Relaxed point defects in ZnAlSbTe (R3m)

Each is one defect in a periodic cell, named by the atoms that it adds and removes. Nearby atoms may have rearranged, and its site needn't be the most stable one. Unless it was free, the lattice is the bulk crystal's, which may come from another functional.

One Te vacancy (Al16Sb16Te15Zn16), relaxed in r2SCAN+rVV10:
63
Lattice="2.165 -11.2499 0 -6.4951 -26.2498 0 2.165 -16.2499 -14.1398" pbc="T T T"
Zn 3.647 -27.104 -12.896
Te -2.131 -46.259 -11.629
Te -2.17 -38.715 -11.609
Te -0.008 -34.993 -11.585
Te -2.146 -31.278 -11.629
Te 2.119 -31.254 -11.606
Te -0.012 -27.486 -11.599
Te 2.152 -23.745 -11.599
Zn 2.357 -26.359 -10.885
Zn -4.361 -37.515 -10.644
Zn 0.013 -37.478 -10.631
Zn -2.162 -33.754 -10.615
Zn -0.017 -29.958 -10.638
Zn -0.006 -22.517 -10.64
Zn -1.752 -41.015 -10.478
Zn 2.166 -19.232 -10.49
Sb 0.071 -15.035 -8.215
Sb -2.166 -41.265 -7.962
Sb -4.312 -37.497 -8.039
Sb -2.136 -33.772 -8.019
Sb -0.006 -30.009 -8.032
Sb -2.145 -26.257 -8.023
Sb 0.025 -22.507 -8.035
Sb 2.177 -18.752 -7.976
Al 0.075 -25.035 -7.226
Al -0.013 -17.48 -7.184
Al 2.14 -13.745 -7.16
Al -2.149 -36.269 -7.124
Al -4.285 -32.535 -7.122
Al 0.025 -32.509 -7.147
Al -2.149 -28.745 -7.109
Al 2.185 -21.276 -7.116
Sb 0.048 -25.006 -4.501
Sb -2.155 -21.255 -4.46
Sb 0.004 -17.496 -4.486
Sb 2.167 -13.734 -4.458
Sb -2.172 -36.27 -4.433
Sb -4.328 -32.526 -4.426
Sb -2.181 -28.741 -4.419
Sb 0.014 -10.01 -4.426
Al -2.157 -31.255 -3.591
Al -2.145 -23.773 -3.634
Al 0.008 -19.996 -3.594
Al -2.157 -16.247 -3.603
Al 2.164 -16.238 -3.609
Al -4.325 -35.024 -3.502
Al -4.342 -27.502 -3.483
Al 0.012 -12.5 -3.514
Te -2.186 -23.766 -0.967
Te -4.336 -19.999 -0.929
Te 0.011 -19.999 -0.931
Te -2.172 -16.241 -0.939
Te -0.012 -4.963 -0.949
Te -4.358 -35.097 -0.835
Te -4.506 -27.404 -0.84
Te 0.068 -12.423 -0.846
Zn -4.328 -29.905 -0.119
Zn -2.251 -26.3 -0.122
Zn -4.38 -22.528 -0.091
Zn -0.017 -14.932 -0.084
Zn -2.182 -11.3 -0.067
Zn 0.039 -7.455 -0.064
Zn -2.154 -18.752 -0.05
